Relaxed structures from a DFT study of these cases:
- an O vacancy near the interface of amorphous SiO2 on amorphous InGaZnO4 (model 2)
- an O vacancy with added NH near the interface of amorphous SiO2 on amorphous InGaZnO4 (model 2)

They can include metastable forms and reference structures, such as a clean host or a free molecule. Learned potentials proposed many of the starting structures, and made any amorphous part.

A periodic cell (Ga20HIn20NO149Si35Zn20, charge +1, net moment 1 μB), relaxed in r2SCAN:
246
Lattice="11 0 0 0 11 0 0 0 26.7144" pbc="T T T"
In 8.411 5.794 0.097
O 3.522 9.045 0.149
In 10.993 9.027 0.059
Zn 9.031 1.157 0.234
O 6.995 1.456 0.162
O 7.252 3.957 0.543
Zn 10.737 3.512 0.605
O 6.714 6.909 0.749
O 6.79 9.482 0.907
Zn 5.893 0.172 0.958
O 9.743 10.539 0.994
Ga 2.544 10.511 1.097
Zn 2.664 7.556 1.234
O 9.727 7.797 1.287
Zn 2.363 2.543 1.715
O 3.955 6.236 1.7
O 4.23 0.044 1.783
O 9.558 2.412 1.805
O 1.441 9.168 1.813
O 1.03 4.073 2.009
O 9.083 5.326 2.109
O 1.625 0.842 2.154
In 8.483 9.222 2.256
Zn 10.568 0.713 2.44
Zn 10.705 6.555 2.352
In 7.896 3.437 2.58
In 5.723 6.651 2.592
O 3.507 3.309 3.001
O 1.478 6.828 2.954
In 2.828 5.236 3.183
O 6.607 2.001 3.36
Ga 4.563 10.253 3.446
O 7.465 7.636 3.463
O 8.935 10.803 3.54
Ga 1.622 8.586 3.632
O 6.754 5.064 3.655
O 3.527 8.75 3.717
In 0.046 3.587 3.765
Ga 8.492 5.984 3.843
O 6.359 10.179 3.765
Zn 4.825 2.389 4.014
Zn 1.919 0.816 4.237
O 0.165 1.625 4.261
Ga 7.364 0.66 4.412
O 9.149 4.067 4.412
O 4.44 6.247 4.429
O 3.856 0.62 4.471
O 10.054 6.748 4.45
O 0.913 10 4.623
Zn 10.088 0.082 5.141
O 1.524 4.629 5.079
Zn 6.881 8.677 5.113
Ga 5.739 5.14 5.337
Ga 3.711 7.707 5.45
O 8.627 1.327 5.645
O 4.58 3.63 5.614
O 1.783 7.765 5.562
O 5.022 9.001 5.974
Ga 2.762 3.6 6.101
In 0.25 6.312 6.113
O 8.298 9.554 6.119
O 6.165 0.96 6.216
O 6.663 6.736 6.162
O 2.372 1.781 6.284
In 9.026 3.229 6.401
O 7.049 4.232 6.421
In 4.291 0.071 6.481
Ga 1.087 9.456 6.465
O 10.966 10.939 6.935
O 3.959 6.664 7.038
Zn 6.122 2.686 7.229
O 9.568 5.283 7.153
Zn 7.833 0.373 7.266
Ga 7.752 5.789 7.345
O 2.682 9.892 7.256
Ga 0.885 1.452 7.387
O 10.866 2.975 7.43
Zn 5.551 7.736 7.483
O 10.883 8.31 7.497
Ga 9.071 8.843 7.582
O 2.758 4.091 7.871
O 8.016 2.261 8.12
O 1.053 6.095 8.225
Ga 2.948 5.915 8.341
O 8.296 7.384 8.406
O 4.434 0.61 8.561
Zn 0.006 4.479 8.63
Zn 3.326 2.478 8.813
O 8.357 10.123 8.787
O 5.38 3.066 8.974
O 1.66 1.386 9.068
O 7.181 5.266 9.092
O 5.406 8.69 9.07
In 3.554 9.715 9.142
Ga 0.654 7.791 9.271
O 2.569 7.781 9.571
Ga 8.566 2.693 9.789
O 4.095 5.704 9.821
Ga 8.736 6.164 9.849
Ga 5.628 4.641 9.891
Zn 9.815 10.621 9.998
O 0.415 9.524 10.116
O 9.95 1.54 10.165
O 9.461 4.374 10.19
In 7.048 8.958 10.262
In 5.246 1.344 10.402
O 10.418 6.974 10.416
Ga 0.7 2.007 10.472
O 3.635 2.626 10.806
O 1.046 3.829 10.806
O 3.504 10.631 11.025
O 7.318 2.141 11.078
Ga 3.705 7.099 11.093
O 7.912 7.15 11.189
O 6.083 10.614 11.295
O 8.713 9.796 11.519
Ga 2.768 3.97 11.6
O 5.837 4.725 11.726
In 1.593 10.15 11.709
O 5.321 7.837 11.843
Zn 10.563 4.548 11.886
O 0.868 1.105 12.054
O 2.917 5.747 12.232
In 9.657 8.041 12.213
O 2.759 8.339 12.26
In 7.602 0.415 12.439
Zn 6.916 3.372 12.627
In 6.697 6.385 12.748
In 4.465 9.662 12.68
O 10.812 6.222 12.993
Zn 1.583 7.129 13.185
O 0.327 8.968 13.309
O 2.631 3.433 13.37
O 6.138 1.836 13.462
O 10.38 3.435 13.612
N 8.033 4.666 13.561
O 8.255 7.564 13.805
O 2.359 10.577 13.768
O 8.891 0.711 13.918
In 1.074 2.033 13.85
H 10.577 6.03 13.919
O 5.584 10.474 14.184
In 3.477 5.07 14.254
O 5.274 6.212 14.388
Si 1.11 9.861 14.476
Si 9.227 3.99 14.64
Si 5.588 0.993 14.744
O 0.119 0.057 14.976
O 2.164 6.521 15.064
O 4.133 1.54 15.222
Si 9.488 10.96 15.181
Si 8.195 8.069 15.343
O 9.014 9.443 15.368
O 8.354 3 15.552
O 4.037 8.236 15.595
O 1.65 2.519 15.7
O 9.957 4.998 15.725
Si 5.308 7.234 15.682
O 6.62 8.136 15.729
O 1.46 8.938 15.744
O 6.57 1.15 16.039
Si 3.168 2.433 16.143
Si 2.536 7.782 16.054
O 3.9 3.996 16.151
O 8.842 7.144 16.478
O 9.15 0.72 16.556
Si 7.954 1.797 16.565
O 5.113 6.235 16.94
Si 9.449 5.785 17.083
Si 4.674 4.76 17.429
O 2.559 7.522 17.627
O 3.161 1.964 17.668
O 5.952 3.919 17.853
O 8.335 4.949 17.889
O 7.906 2.337 18.078
O 10.591 6.184 18.148
O 0.752 0.789 18.403
Si 7.414 3.797 18.547
O 3.65 4.84 18.644
Si 2.018 1.777 18.795
Si 2.589 7.927 19.202
O 1.399 3.194 19.259
O 9.873 9.778 19.252
O 3.005 9.463 19.455
Si 10.861 0.054 19.563
Si 10.868 6.556 19.719
O 1.142 7.538 19.78
O 2.9 1.088 19.967
O 3.664 7.047 20.003
O 7.381 3.883 20.148
Si 3.804 5.455 20.15
O 9.934 1.141 20.351
O 9.691 7.43 20.424
O 0.126 5.152 20.503
Si 2.569 10.611 20.529
Si 9.293 8.995 20.602
O 0.971 10.509 20.622
Si 1.261 3.996 20.663
O 5.263 5.235 20.725
O 2.656 4.747 21.025
O 7.703 9.055 20.963
Si 6.494 4.451 21.388
Si 9.4 0.595 21.793
O 0.992 2.871 21.791
O 9.831 9.983 21.83
O 7.777 0.545 21.888
O 3.2 10.494 21.98
Si 7.244 10.02 22.22
O 5.869 3.242 22.253
O 7.334 5.479 22.27
O 5.653 9.883 22.314
O 10.045 1.52 22.945
Si 4.407 10.613 23.026
Si 0.467 2.268 23.188
O 4.883 1.105 23.404
O 9.615 4.989 23.409
O 8.813 7.409 23.37
Si 8.258 5.885 23.532
Si 5.313 2.635 23.625
O 7.847 9.742 23.708
O 1.391 1.221 24.032
O 3.958 3.372 24.191
O 0.473 3.483 24.238
O 0.937 6.01 24.284
Si 8.87 8.673 24.384
O 3.889 9.912 24.376
Si 10.775 4.898 24.504
O 6.468 2.833 24.758
O 3.212 7.348 24.808
O 10.311 9.175 24.837
O 7.558 5.644 24.938
Si 2.052 6.375 25.398
Si 3.998 8.657 25.373
O 5.58 8.317 25.453
Si 1.213 1.266 25.658
Si 3.469 3.529 25.722
O 8.16 8.194 25.794
O 2.751 4.961 25.924
O 10.236 4.913 26.057
O 10.794 1.83 26.203
O 2.389 2.361 26.261
O 1.536 10.805 26.262
Si 6.378 2.918 26.379
Si 6.736 8.251 26.547
O 1.298 7.148 26.603
O 4.769 3.186 26.678

A periodic cell (Ga20HIn20NO149Si35Zn20, charge +2), relaxed in r2SCAN:
246
Lattice="11 0 0 0 11 0 0 0 26.7144" pbc="T T T"
O 4.744 3.188 0
In 8.361 5.738 0.043
In 0.009 9.056 0.092
Zn 9.013 1.189 0.229
O 6.979 1.447 0.199
O 3.546 9.063 0.191
O 7.23 3.941 0.548
Zn 10.73 3.533 0.6
O 6.714 6.893 0.751
O 6.812 9.475 0.913
Zn 5.876 0.14 0.956
Ga 2.558 10.537 1.123
O 9.744 10.594 1.052
Zn 2.661 7.59 1.26
O 9.759 7.894 1.367
Zn 2.339 2.558 1.706
O 3.937 6.242 1.689
O 4.229 0.077 1.822
O 9.547 2.436 1.805
O 1.447 9.204 1.836
O 1.017 4.09 2.015
O 9.074 5.359 2.072
O 1.623 0.858 2.213
Zn 10.7 6.565 2.339
In 8.459 9.242 2.303
Zn 10.549 0.754 2.473
In 7.878 3.447 2.58
In 5.705 6.659 2.578
O 1.478 6.859 2.932
O 3.468 3.303 3.016
In 2.806 5.245 3.172
O 6.593 2.033 3.404
O 7.447 7.648 3.457
Ga 4.563 10.262 3.478
O 8.957 10.867 3.545
O 6.74 5.077 3.624
Ga 1.609 8.609 3.654
O 3.521 8.761 3.71
In 0.035 3.619 3.777
Ga 8.481 6.001 3.813
O 6.376 10.203 3.757
Zn 4.792 2.385 4.018
O 0.116 1.632 4.235
Zn 1.908 0.872 4.322
O 9.126 4.077 4.392
O 4.407 6.242 4.414
O 10.056 6.739 4.418
O 3.856 0.614 4.527
Ga 7.323 0.693 4.459
O 0.881 10.032 4.639
O 1.51 4.664 5.063
Zn 6.878 8.67 5.117
Zn 10.048 0.03 5.181
Ga 5.718 5.141 5.302
Ga 3.7 7.705 5.446
O 1.777 7.792 5.538
O 4.563 3.629 5.614
O 8.639 1.33 5.671
O 5.024 9.005 5.944
O 8.359 9.569 6.022
Ga 2.739 3.637 6.096
In 0.226 6.339 6.115
O 6.612 6.741 6.103
O 6.184 0.966 6.225
O 2.261 1.835 6.209
In 9.006 3.28 6.399
O 7.03 4.241 6.382
In 4.334 0.023 6.528
Ga 1.086 9.483 6.476
O 10.961 10.983 6.93
O 3.932 6.688 7.046
O 9.521 5.338 7.123
Zn 6.088 2.729 7.216
Zn 7.844 0.433 7.312
Ga 7.706 5.824 7.301
O 2.681 9.895 7.274
Ga 0.834 1.525 7.403
O 10.828 3.051 7.428
O 10.852 8.313 7.412
Zn 5.537 7.733 7.485
Ga 9.041 8.846 7.535
O 2.786 4.106 7.864
O 7.965 2.308 8.117
O 1.037 6.093 8.201
O 8.16 7.441 8.326
Ga 2.937 5.929 8.364
O 4.39 0.664 8.578
Zn 10.909 4.537 8.7
O 8.358 10.153 8.726
Zn 3.316 2.502 8.83
O 5.378 3.108 8.972
O 7.114 5.298 9.037
O 5.395 8.811 8.982
O 1.634 1.481 9.06
Ga 0.603 7.806 9.207
In 3.515 9.741 9.191
O 2.512 7.774 9.593
Ga 8.559 2.71 9.801
Ga 8.64 6.188 9.808
Ga 5.607 4.68 9.923
O 4.084 5.744 9.854
O 0.431 9.573 9.949
Zn 9.788 10.602 10.015
O 9.932 1.526 10.101
O 9.418 4.396 10.144
O 10.245 7.096 10.218
In 7.032 9.034 10.187
In 5.294 1.414 10.407
Ga 0.655 1.997 10.517
O 3.669 2.695 10.778
O 0.942 3.799 10.939
O 7.334 2.159 11.104
Ga 3.519 7.098 11.148
O 7.777 7.188 11.122
O 3.389 10.581 11.076
O 6.038 10.656 11.234
O 8.677 9.752 11.488
Ga 2.673 3.91 11.662
O 5.987 4.743 11.746
In 1.458 10.036 11.686
O 5.12 7.951 11.787
O 0.874 1.019 12.029
Zn 10.386 4.503 12.115
In 9.607 7.939 12.205
O 2.924 5.665 12.288
O 2.592 8.265 12.383
In 7.524 0.355 12.484
In 6.437 6.578 12.614
Zn 7.121 3.449 12.687
O 10.747 6.275 12.8
In 4.291 9.697 12.768
O 0.201 9.08 13.237
Zn 1.439 6.918 13.264
O 2.813 3.268 13.382
O 6.219 1.954 13.513
N 8.619 4.468 13.466
H 8.522 5.475 13.612
O 10.721 3.157 13.79
O 8.108 7.352 13.765
O 2.295 10.598 13.836
In 1.333 1.78 13.892
O 8.805 0.466 13.984
O 5.648 10.551 14.057
In 3.517 4.949 14.297
O 5.295 6.168 14.371
Si 1.031 9.792 14.47
Si 5.647 1.04 14.738
Si 9.585 3.769 14.769
O 2.216 6.37 15.109
O 0.077 10.949 15.097
O 4.165 1.456 15.242
Si 9.449 10.738 15.233
Si 8.162 7.867 15.319
O 9.105 9.161 15.334
O 4.026 8.194 15.533
O 8.599 2.793 15.592
O 1.412 8.759 15.63
O 1.752 2.455 15.747
Si 5.306 7.203 15.665
O 6.606 8.126 15.715
O 10.178 4.793 15.898
Si 2.541 7.688 16.025
O 6.582 1.169 16.054
Si 3.258 2.367 16.212
O 4.016 3.909 16.181
O 8.7 6.809 16.383
O 9.035 0.413 16.634
Si 8.02 1.662 16.602
O 5.12 6.207 16.919
Si 9.535 5.647 17.13
Si 4.769 4.718 17.441
O 2.585 7.54 17.611
O 3.242 1.905 17.739
O 6.087 3.937 17.845
O 8.538 4.782 18.046
O 7.944 2.215 18.11
O 10.602 6.301 18.148
O 0.787 0.782 18.438
Si 7.505 3.684 18.598
O 3.734 4.783 18.647
Si 2.062 1.757 18.839
Si 2.632 7.929 19.188
O 1.451 3.187 19.272
O 9.878 9.783 19.292
O 3.046 9.464 19.46
Si 10.884 0.047 19.589
Si 10.905 6.591 19.729
O 1.195 7.551 19.795
O 2.907 1.076 20.043
O 3.721 7.035 19.954
Si 3.86 5.448 20.133
O 7.386 3.749 20.196
O 9.973 1.143 20.386
O 0.167 5.165 20.474
O 9.744 7.446 20.485
Si 9.32 9.003 20.649
O 0.987 10.468 20.639
Si 2.584 10.579 20.556
Si 1.303 4.015 20.659
O 5.321 5.24 20.709
O 2.701 4.764 21.017
O 7.728 9.056 21.015
Si 6.521 4.429 21.388
Si 9.427 0.608 21.826
O 1.022 2.913 21.812
O 7.805 0.554 21.941
O 9.851 9.995 21.882
O 3.198 10.421 22.014
O 7.397 5.476 22.219
O 5.853 3.282 22.3
Si 7.264 10.03 22.259
O 5.673 9.904 22.36
O 10.072 1.548 22.969
Si 4.404 10.614 23.046
Si 0.495 2.295 23.198
O 4.827 1.129 23.391
O 9.645 4.981 23.408
O 8.859 7.402 23.398
Si 8.286 5.877 23.5
Si 5.279 2.645 23.64
O 7.849 9.729 23.756
O 1.407 1.236 24.053
O 3.935 3.39 24.225
O 0.511 3.498 24.271
O 0.943 6.039 24.31
Si 8.884 8.666 24.408
O 3.909 9.943 24.427
Si 10.796 4.91 24.509
O 6.433 2.799 24.786
O 7.538 5.614 24.884
O 3.219 7.369 24.853
O 10.306 9.211 24.888
Si 2.051 6.399 25.428
Si 4.015 8.675 25.403
O 5.595 8.326 25.475
Si 1.205 1.283 25.67
Si 3.451 3.549 25.752
O 8.187 8.144 25.818
O 2.736 4.981 25.967
O 10.231 4.93 26.058
O 10.78 1.838 26.217
O 2.368 2.382 26.3
O 1.532 10.83 26.304
Si 6.344 2.896 26.398
O 1.293 7.177 26.632
Si 6.757 8.239 26.557

A periodic cell (Ga20HIn20NO149Si35Zn20, charge +2), relaxed in r2SCAN:
246
Lattice="11 0 0 0 11 0 0 0 26.7144" pbc="T T T"
In 8.366 5.742 0.052
In 0.001 9.045 0.087
Zn 9.015 1.178 0.223
O 6.981 1.443 0.166
O 3.529 9.056 0.171
O 7.236 3.935 0.538
Zn 10.727 3.526 0.597
O 6.716 6.894 0.756
Zn 5.875 0.145 0.93
O 6.795 9.47 0.916
O 9.734 10.578 1.046
Ga 2.554 10.527 1.114
Zn 2.658 7.575 1.244
O 9.751 7.871 1.356
Zn 2.345 2.555 1.691
O 3.941 6.242 1.693
O 4.232 0.06 1.804
O 9.546 2.424 1.802
O 1.444 9.193 1.83
O 1.017 4.082 2.009
O 9.072 5.346 2.082
O 1.626 0.855 2.199
Zn 10.698 6.554 2.343
In 8.453 9.227 2.297
Zn 10.551 0.743 2.463
In 7.879 3.438 2.575
In 5.712 6.647 2.586
O 1.478 6.847 2.932
O 3.48 3.303 2.996
In 2.813 5.24 3.175
O 6.596 2.017 3.393
O 7.452 7.636 3.473
Ga 4.567 10.255 3.459
O 6.744 5.065 3.642
Ga 1.605 8.598 3.648
O 8.954 10.842 3.551
O 3.514 8.764 3.725
In 0.038 3.605 3.769
Ga 8.484 5.985 3.826
O 6.373 10.18 3.767
Zn 4.798 2.389 4.009
O 0.125 1.623 4.241
Zn 1.912 0.857 4.301
O 9.129 4.055 4.394
O 4.426 6.244 4.415
O 10.059 6.724 4.431
O 3.858 0.613 4.502
Ga 7.322 0.676 4.453
O 0.873 10.016 4.639
O 1.513 4.647 5.063
Zn 6.881 8.657 5.136
Zn 10.065 0.03 5.169
Ga 5.723 5.136 5.325
Ga 3.701 7.704 5.443
O 1.768 7.777 5.543
O 4.561 3.626 5.608
O 8.642 1.297 5.67
O 5.027 8.993 5.97
Ga 2.743 3.624 6.1
In 0.231 6.318 6.125
O 8.344 9.543 6.081
O 6.188 0.947 6.214
O 2.291 1.812 6.222
O 6.634 6.727 6.151
In 9.011 3.247 6.392
O 7.031 4.221 6.405
In 4.32 0.03 6.501
Ga 1.08 9.456 6.479
O 10.959 10.959 6.932
O 3.933 6.664 7.022
O 9.538 5.291 7.124
Zn 6.1 2.691 7.233
Zn 7.839 0.369 7.309
Ga 7.725 5.787 7.339
O 2.676 9.893 7.255
Ga 0.854 1.488 7.399
O 10.834 3.004 7.428
Zn 5.528 7.711 7.498
O 10.874 8.311 7.482
Ga 9.056 8.83 7.586
O 2.762 4.103 7.867
O 7.981 2.26 8.098
O 1.03 6.079 8.211
Ga 2.934 5.939 8.356
O 8.266 7.374 8.381
O 4.402 0.622 8.556
Zn 10.956 4.49 8.674
Zn 3.318 2.502 8.822
O 8.344 10.11 8.779
O 5.36 3.058 8.976
O 5.397 8.719 9.047
O 1.635 1.454 9.069
O 7.152 5.264 9.079
In 3.53 9.703 9.156
Ga 0.643 7.785 9.267
O 2.558 7.751 9.545
Ga 8.536 2.663 9.784
O 4.13 5.733 9.799
Ga 8.713 6.162 9.836
Ga 5.621 4.629 9.916
Zn 9.787 10.589 10.034
O 9.927 1.515 10.14
O 9.427 4.352 10.136
O 0.427 9.534 10.076
In 7.003 8.934 10.304
In 5.199 1.327 10.438
O 10.385 6.984 10.378
Ga 0.656 2.011 10.505
O 3.614 2.678 10.787
O 0.924 3.823 10.921
O 7.278 2.099 11.047
O 3.497 10.63 11.027
Ga 3.738 7.071 11.11
O 7.904 7.149 11.174
O 6.053 10.6 11.299
O 8.69 9.767 11.527
Ga 2.667 3.942 11.647
O 5.849 4.692 11.747
In 1.582 10.125 11.702
O 5.347 7.826 11.853
Zn 10.278 4.477 12.006
O 0.886 1.08 12.058
O 2.943 5.712 12.237
In 9.662 8.011 12.218
O 2.765 8.306 12.234
In 7.551 0.371 12.485
Zn 7.026 3.365 12.605
In 4.446 9.638 12.715
In 6.781 6.323 12.754
O 10.834 6.233 12.984
N 8.335 4.638 13.246
Zn 1.612 7.066 13.174
O 0.341 8.971 13.271
O 2.69 3.374 13.399
O 6.158 1.886 13.474
O 10.487 3.376 13.726
O 8.957 0.75 13.837
O 8.282 7.534 13.828
O 2.406 10.524 13.76
In 1.116 1.986 13.879
H 10.565 6.084 13.909
O 5.668 10.506 14.127
In 3.548 5.023 14.252
O 5.346 6.171 14.376
Si 1.135 9.824 14.457
Si 9.239 4.013 14.591
Si 5.629 1.013 14.748
O 0.157 0.033 14.948
O 2.216 6.47 15.05
Si 9.517 0.005 15.124
O 4.165 1.492 15.251
Si 8.213 8.102 15.348
O 8.967 9.513 15.309
O 8.283 3.067 15.477
O 4.066 8.207 15.534
O 1.687 2.459 15.733
O 9.893 5.055 15.695
Si 5.341 7.208 15.664
O 6.637 8.129 15.731
O 1.472 8.879 15.707
O 6.62 1.149 16.034
Si 2.572 7.746 16.027
Si 3.205 2.397 16.173
O 3.928 3.962 16.155
O 9.218 0.816 16.477
Si 7.99 1.858 16.521
O 8.908 7.244 16.506
O 5.124 6.213 16.919
Si 9.431 5.831 17.073
Si 4.68 4.746 17.433
O 2.614 7.528 17.605
O 3.196 1.949 17.705
O 5.942 3.896 17.881
O 8.271 5.032 17.857
O 7.975 2.4 18.033
O 10.584 6.151 18.153
O 0.769 0.784 18.422
Si 7.426 3.83 18.532
O 3.641 4.854 18.633
Si 2.037 1.769 18.819
Si 2.606 7.93 19.182
O 1.417 3.189 19.273
O 9.87 9.784 19.266
O 3.014 9.467 19.446
Si 10.871 0.05 19.576
Si 10.879 6.553 19.711
O 1.148 7.544 19.731
O 2.901 1.081 20.005
O 3.664 7.052 20.008
O 7.413 3.891 20.137
Si 3.814 5.46 20.14
O 9.95 1.138 20.371
O 9.71 7.429 20.433
O 0.156 5.163 20.513
Si 2.572 10.593 20.539
Si 9.304 8.991 20.615
O 0.975 10.487 20.633
Si 1.283 4.001 20.669
O 5.285 5.242 20.689
O 2.685 4.74 21.032
O 7.713 9.043 20.987
Si 6.515 4.47 21.363
Si 9.411 0.591 21.809
O 1.005 2.885 21.807
O 7.789 0.539 21.916
O 9.836 9.977 21.853
O 3.196 10.447 21.995
O 7.356 5.516 22.231
Si 7.252 10.014 22.235
O 5.886 3.281 22.258
O 5.662 9.883 22.337
O 10.055 1.52 22.961
Si 4.407 10.617 23.026
Si 0.474 2.274 23.193
O 4.859 1.127 23.362
O 9.613 4.972 23.408
O 8.863 7.403 23.4
Si 8.267 5.887 23.508
Si 5.304 2.649 23.604
O 7.84 9.723 23.734
O 1.396 1.224 24.046
O 3.952 3.384 24.191
O 0.482 3.484 24.257
O 0.926 6.024 24.296
Si 8.876 8.672 24.403
O 3.913 9.947 24.408
Si 10.775 4.899 24.5
O 6.451 2.813 24.757
O 3.2 7.375 24.824
O 7.527 5.634 24.897
O 10.297 9.22 24.883
Si 2.044 6.392 25.405
Si 4.003 8.674 25.384
O 5.581 8.314 25.473
Si 1.206 1.278 25.664
Si 3.46 3.543 25.717
O 8.175 8.162 25.814
O 2.746 4.977 25.93
O 10.222 4.92 26.053
O 10.783 1.832 26.217
O 2.375 2.379 26.276
O 1.529 10.824 26.296
Si 6.355 2.899 26.371
O 1.29 7.163 26.617
Si 6.744 8.237 26.555
O 4.753 3.184 26.682

A periodic cell (Ga20HIn20NO149Si35Zn20, charge +3, net moment 1 μB), relaxed in r2SCAN:
246
Lattice="11 0 0 0 11 0 0 0 26.7144" pbc="T T T"
O 4.739 3.201 0.003
In 8.389 5.792 0.073
In 0.027 9.037 0.074
Zn 9.012 1.214 0.223
O 6.986 1.485 0.185
O 3.529 9.063 0.166
Zn 10.737 3.538 0.584
O 7.228 3.982 0.562
O 6.715 6.927 0.76
Zn 5.868 0.181 0.918
O 6.775 9.497 0.911
O 9.726 10.594 1.041
Ga 2.552 10.523 1.101
Zn 2.679 7.569 1.235
O 9.75 7.856 1.312
Zn 2.34 2.551 1.693
O 3.946 6.223 1.698
O 4.229 0.064 1.8
O 9.571 2.432 1.816
O 1.449 9.189 1.828
O 1.024 4.093 1.998
O 9.088 5.358 2.087
O 1.607 0.849 2.175
Zn 10.714 6.562 2.328
In 8.44 9.194 2.258
Zn 10.567 0.722 2.469
In 7.894 3.453 2.565
In 5.713 6.644 2.581
O 1.476 6.84 2.963
O 3.419 3.277 3.065
In 2.805 5.235 3.165
O 6.594 2.028 3.359
Ga 4.585 10.242 3.443
O 7.454 7.641 3.461
O 9.018 10.804 3.489
O 6.757 5.071 3.636
Ga 1.632 8.593 3.634
In 0.041 3.569 3.737
O 3.545 8.742 3.717
Ga 8.499 5.997 3.819
O 6.401 10.189 3.768
Zn 4.802 2.38 3.985
O 0.13 1.592 4.23
Zn 1.922 0.821 4.272
Ga 7.287 0.707 4.446
O 9.147 4.064 4.38
O 4.424 6.222 4.433
O 10.054 6.762 4.438
O 3.874 0.599 4.481
O 0.909 9.991 4.647
O 1.515 4.619 5.071
Zn 6.905 8.667 5.128
Zn 10.054 10.975 5.172
Ga 5.742 5.128 5.306
Ga 3.728 7.69 5.45
O 8.637 1.288 5.599
O 4.601 3.598 5.623
O 1.804 7.764 5.571
O 5.036 8.995 5.967
O 8.403 9.564 6.049
Ga 2.763 3.568 6.057
In 0.281 6.29 6.065
O 6.655 6.757 6.11
O 6.175 0.962 6.202
O 2.315 1.763 6.227
In 9.012 3.222 6.347
O 7.064 4.247 6.389
In 4.313 0.046 6.482
Ga 1.121 9.435 6.482
O 10.957 10.914 6.937
O 9.582 5.288 7.073
O 3.958 6.665 7.07
Zn 6.084 2.732 7.205
Zn 7.828 0.386 7.261
Ga 7.778 5.83 7.261
O 2.695 9.912 7.281
Ga 0.853 1.452 7.378
O 10.842 2.972 7.373
Zn 5.56 7.711 7.486
O 10.938 8.313 7.549
Ga 9.139 8.883 7.56
O 2.804 4.031 7.837
O 7.984 2.247 8.053
O 1.092 6.049 8.229
Ga 2.98 5.818 8.332
O 8.36 7.406 8.315
O 4.431 0.678 8.557
Zn 10.9 4.498 8.559
Zn 3.299 2.436 8.809
O 8.35 10.136 8.753
O 5.453 3.133 8.998
O 7.059 5.447 8.994
O 5.399 8.767 9.003
O 1.621 1.381 9.061
In 3.56 9.768 9.163
Ga 0.614 7.679 9.29
Ga 8.55 2.643 9.726
O 2.496 7.863 9.67
Ga 8.641 6.182 9.774
Ga 5.664 4.698 9.927
O 4.072 5.704 9.89
O 9.356 4.354 9.991
O 9.958 1.528 10.074
Zn 9.716 10.646 10.083
In 7.007 9.064 10.207
In 5.305 1.473 10.373
O 10.395 6.736 10.404
O 0.1 9.275 10.361
Ga 0.673 2.029 10.475
O 3.632 2.698 10.768
O 0.962 3.845 10.865
O 3.347 10.636 11.032
O 7.354 2.075 11.057
Ga 3.578 7.149 11.121
O 7.89 7.256 11.104
O 5.96 10.676 11.249
Ga 2.705 4.009 11.578
O 8.577 9.827 11.561
O 6.248 4.752 11.735
Zn 10.43 4.791 11.704
In 1.476 10.075 11.708
O 5.219 7.947 11.757
O 0.83 1.059 12.01
In 9.7 8.089 12.088
O 2.912 5.762 12.271
O 2.721 8.377 12.4
In 7.434 0.371 12.544
Zn 7.347 3.366 12.605
In 6.565 6.606 12.623
In 4.385 9.759 12.66
O 10.861 6.331 12.983
N 9.194 4.025 13.238
O 2.727 3.397 13.32
Zn 1.601 7.13 13.334
O 0.268 9.042 13.318
O 6.215 2.073 13.541
In 1.437 1.789 13.814
H 10.452 6.112 13.833
O 8.282 7.295 13.756
O 2.244 10.699 13.848
O 10.379 2.967 13.857
O 8.738 0.575 14.016
O 5.613 10.662 14.04
In 3.499 5.021 14.28
O 5.292 6.208 14.317
Si 1.02 9.871 14.533
Si 5.582 1.153 14.728
Si 9.475 3.773 14.949
O 0.024 0.009 15.11
O 2.224 6.469 15.142
O 4.077 1.585 15.17
Si 9.395 10.83 15.244
Si 8.211 7.898 15.281
O 9.07 9.247 15.319
O 4.061 8.248 15.547
O 1.669 2.597 15.646
Si 5.322 7.234 15.621
O 6.636 8.138 15.588
O 8.332 2.977 15.708
O 1.47 8.88 15.705
O 10.145 4.861 15.92
O 6.455 1.212 16.095
Si 2.582 7.778 16.08
Si 3.166 2.477 16.171
O 3.958 3.998 16.178
O 8.736 6.902 16.416
O 8.97 0.542 16.626
Si 7.873 1.717 16.668
O 5.161 6.244 16.881
Si 9.501 5.72 17.198
Si 4.736 4.789 17.447
O 3.133 1.972 17.674
O 2.629 7.597 17.655
O 6.027 3.98 17.885
O 8.483 4.815 18.034
O 7.845 2.242 18.181
O 10.594 6.318 18.199
O 0.727 0.84 18.427
Si 7.446 3.736 18.641
O 3.691 4.897 18.637
Si 2 1.817 18.822
Si 2.635 7.99 19.239
O 1.403 3.25 19.266
O 9.863 9.818 19.294
O 3.043 9.525 19.494
Si 10.85 0.095 19.596
Si 10.904 6.636 19.782
O 1.184 7.608 19.807
O 2.887 1.144 19.994
O 3.702 7.091 20.027
O 7.391 3.831 20.233
Si 3.839 5.498 20.154
O 9.928 1.186 20.383
O 0.163 5.214 20.525
O 9.731 7.488 20.509
O 0.972 10.545 20.637
Si 2.569 10.664 20.56
Si 1.286 4.046 20.678
O 5.305 5.267 20.702
Si 9.3 9.046 20.657
O 2.694 4.779 21.024
O 7.708 9.092 21.006
Si 6.497 4.481 21.424
Si 9.39 0.649 21.828
O 1.009 2.924 21.808
O 7.769 0.588 21.933
O 9.832 10.041 21.881
O 3.181 10.556 22.02
Si 7.23 10.063 22.248
O 5.833 3.307 22.3
O 7.344 5.535 22.27
O 5.639 9.924 22.332
O 10.042 1.583 22.969
Si 4.398 10.653 23.051
Si 0.474 2.311 23.197
O 4.88 1.137 23.449
O 9.614 5.009 23.415
O 8.856 7.444 23.411
Si 8.268 5.924 23.532
Si 5.287 2.672 23.656
O 7.817 9.765 23.744
O 1.387 1.247 24.043
O 3.927 3.396 24.224
O 0.49 3.515 24.265
O 0.926 6.051 24.297
Si 8.857 8.717 24.41
O 3.883 9.943 24.402
Si 10.775 4.926 24.506
O 6.443 2.874 24.79
O 3.206 7.367 24.831
O 7.542 5.676 24.927
O 10.276 9.277 24.895
Si 2.043 6.397 25.411
Si 3.996 8.677 25.379
O 5.576 8.329 25.457
Si 1.195 1.279 25.661
Si 3.442 3.552 25.75
O 8.165 8.209 25.821
O 2.72 4.981 25.96
O 10.229 4.943 26.061
O 10.773 1.84 26.21
O 2.364 2.375 26.292
O 1.515 10.82 26.286
Si 6.347 2.943 26.401
Si 6.728 8.262 26.548
O 1.291 7.174 26.623
